Relaxed structures from a DFT study of Te on P's site at the intrinsic stacking fault on (111) in AlP (F-43m)

They can include metastable forms, forms that only their symmetry keeps from distorting, and reference structures, such as a clean host or a free molecule. Many lattices were held, and may come from another functional. Learned potentials proposed many of the starting structures, and made any amorphous part.

A periodic cell with the fault and a point defect at one site (96 Al, 95 P and 1 Te atoms, charge +1), relaxed in r2SCAN:
192
Lattice="11.6084 -6.7021 0 0 13.4042 0 0 0 25.2968" pbc="T T T"
Al 9.666 -3.346 0.008
Al 5.812 3.356 0.009
Al 1.935 10.044 0.008
Al 4.094 -0.13 0.087
Al 1.935 3.612 0.088
Al 11.382 6.571 0.088
P 5.807 -3.351 2.363
P 9.667 -3.347 2.367
P 3.888 -0.01 2.412
P 7.741 -0.001 2.363
P 1.935 3.372 2.413
P 5.811 3.355 2.368
P 9.672 3.351 2.363
P 0.001 6.705 2.363
P 3.87 6.705 2.363
P 7.737 6.701 2.363
P 11.591 6.693 2.413
P 1.935 10.046 2.367
Al 11.591 -4.457 3.168
Al 5.829 -1.131 3.191
Al 9.676 -1.111 3.162
Al 3.887 2.244 3.168
Al 7.743 2.23 3.162
Al 11.603 2.233 3.162
Al 1.935 5.614 3.191
Al 5.803 5.59 3.162
Al 9.649 5.571 3.191
Al 3.875 8.935 3.162
Al 7.736 8.933 3.162
Al 1.936 12.268 3.168
P 7.74 -4.468 5.524
P 1.935 -1.117 5.528
P 5.811 -1.12 5.544
P 9.675 -1.116 5.524
P -0.001 2.236 5.528
P 3.87 2.235 5.528
P 7.739 2.234 5.525
P 1.935 5.594 5.545
P 5.804 5.586 5.525
P 9.667 5.582 5.545
P 0 8.938 5.524
P 3.871 8.938 5.524
Al 9.672 -5.584 6.32
Al 7.747 -2.238 6.324
Al 11.607 -2.231 6.32
Al 1.935 1.118 6.317
Al 5.807 1.118 6.32
Al 9.674 1.118 6.316
Al 3.872 4.47 6.32
Al 7.732 4.464 6.324
Al 1.935 7.828 6.324
Al 5.805 7.82 6.316
Al 0 11.169 6.32
Al 3.871 11.168 6.32
P 9.674 -5.583 8.683
P 3.869 -2.233 8.683
P 7.742 -2.234 8.686
P 1.935 1.118 8.68
P 5.804 1.118 8.683
P 9.674 1.118 8.678
P 0 4.468 8.683
P 3.87 4.468 8.683
P 7.737 4.468 8.686
P 1.935 7.822 8.686
P 5.805 7.82 8.679
P 0.001 11.171 8.682
Al 5.805 -3.351 9.474
Al 9.675 -3.351 9.479
Al 0 0.001 9.475
Al 3.87 0.001 9.475
Al 7.74 0.001 9.474
Al 1.935 3.352 9.475
Al 5.804 3.351 9.479
Al 9.674 3.351 9.474
Al 0 6.703 9.474
Al 3.871 6.703 9.474
Al 7.739 6.703 9.474
Al 1.935 10.055 9.479
P 5.803 -3.351 11.846
P 0.001 0.001 11.849
P 3.869 0.001 11.849
P 7.739 0.002 11.846
P 1.935 3.351 11.849
P 9.675 3.351 11.846
P -0.001 6.702 11.846
P 3.871 6.702 11.846
P 7.739 6.704 11.847
P 9.674 -3.35 11.851
P 5.805 3.352 11.851
P 1.935 10.054 11.851
Al 9.674 -5.585 12.637
Al 3.87 -2.233 12.637
Al 7.737 -2.232 12.634
Al 1.935 1.118 12.639
Al 5.804 1.117 12.637
Al 9.674 1.118 12.637
Al 0 4.469 12.637
Al 3.869 4.469 12.637
Al 7.741 4.47 12.634
Al 1.935 7.817 12.634
Al 5.804 7.82 12.637
Al 0 11.171 12.637
P 9.673 -5.584 15.013
P 3.87 -2.234 15.013
P 7.734 -2.231 15.009
P 1.935 1.118 15.016
P 5.805 1.118 15.013
P 9.674 1.118 15.013
P 0 4.469 15.013
P 3.87 4.469 15.013
P 7.744 4.471 15.009
P 1.935 7.815 15.009
P 5.805 7.82 15.014
P 0 11.17 15.013
Al 5.804 -3.351 15.794
Al 9.668 -3.347 15.784
Al -0.001 0 15.792
Al 3.871 0 15.792
Al 7.739 0.001 15.794
Al 1.935 3.353 15.792
Al 5.81 3.355 15.784
Al 9.675 3.351 15.794
Al 0 6.703 15.794
Al 3.87 6.703 15.794
Al 7.739 6.704 15.794
Al 1.935 10.048 15.784
P 5.803 -3.351 18.168
P 9.66 -3.343 18.154
P 0 0 18.167
P 3.87 0 18.167
P 7.738 0.002 18.167
P 11.607 0 18.167
P 1.935 3.353 18.167
P 5.818 3.359 18.154
P 9.675 3.351 18.167
P 3.871 6.701 18.168
P 7.74 6.704 18.168
P 1.935 10.038 18.154
Al 7.737 -4.467 18.95
Al 11.591 -4.457 18.919
Al 5.807 -1.118 18.947
Al 9.672 -1.114 18.949
Al 3.887 2.245 18.919
Al 7.742 2.235 18.949
Al 1.935 5.589 18.947
Al 5.806 5.588 18.949
Al 9.672 5.584 18.947
Al -0.001 8.935 18.95
Al 3.871 8.934 18.95
Al 1.935 12.267 18.92
P 7.738 -4.468 21.326
P 11.575 -4.449 21.296
P 5.812 -1.122 21.325
P 9.673 -1.117 21.326
P 7.739 2.234 21.326
P 3.902 2.253 21.296
P 1.934 5.594 21.325
P 5.804 5.586 21.326
P 9.665 5.581 21.325
P -0.001 8.936 21.326
P 3.869 8.936 21.326
P 1.934 12.249 21.297
Al 1.935 1.118 21.844
Al 3.887 -2.238 22.108
Al 7.746 -2.238 22.118
Al 5.817 1.104 22.108
Al 9.673 1.117 22.111
Al 0.005 4.486 22.109
Al 3.864 4.486 22.108
Al 7.732 4.464 22.118
Al 11.59 4.464 22.109
Al 1.934 7.827 22.118
Al 5.804 7.819 22.111
Al 9.661 7.807 22.108
P 7.743 -2.235 24.492
P 11.578 -2.197 24.489
Te 1.934 1.117 24.496
P 5.851 1.126 24.488
P 9.674 1.117 24.483
P 11.591 4.423 24.489
P 3.9 4.506 24.488
P 7.735 4.467 24.492
P 1.935 7.823 24.492
P 5.805 7.82 24.483
P 9.627 7.827 24.488
P 3.886 11.126 24.488
Al 7.77 -0.009 25.293
Al 11.601 0.032 25.293
Al 9.65 3.328 25.293
Al 3.878 6.735 25.293
Al 7.707 6.693 25.293
Al 5.828 10.031 25.293
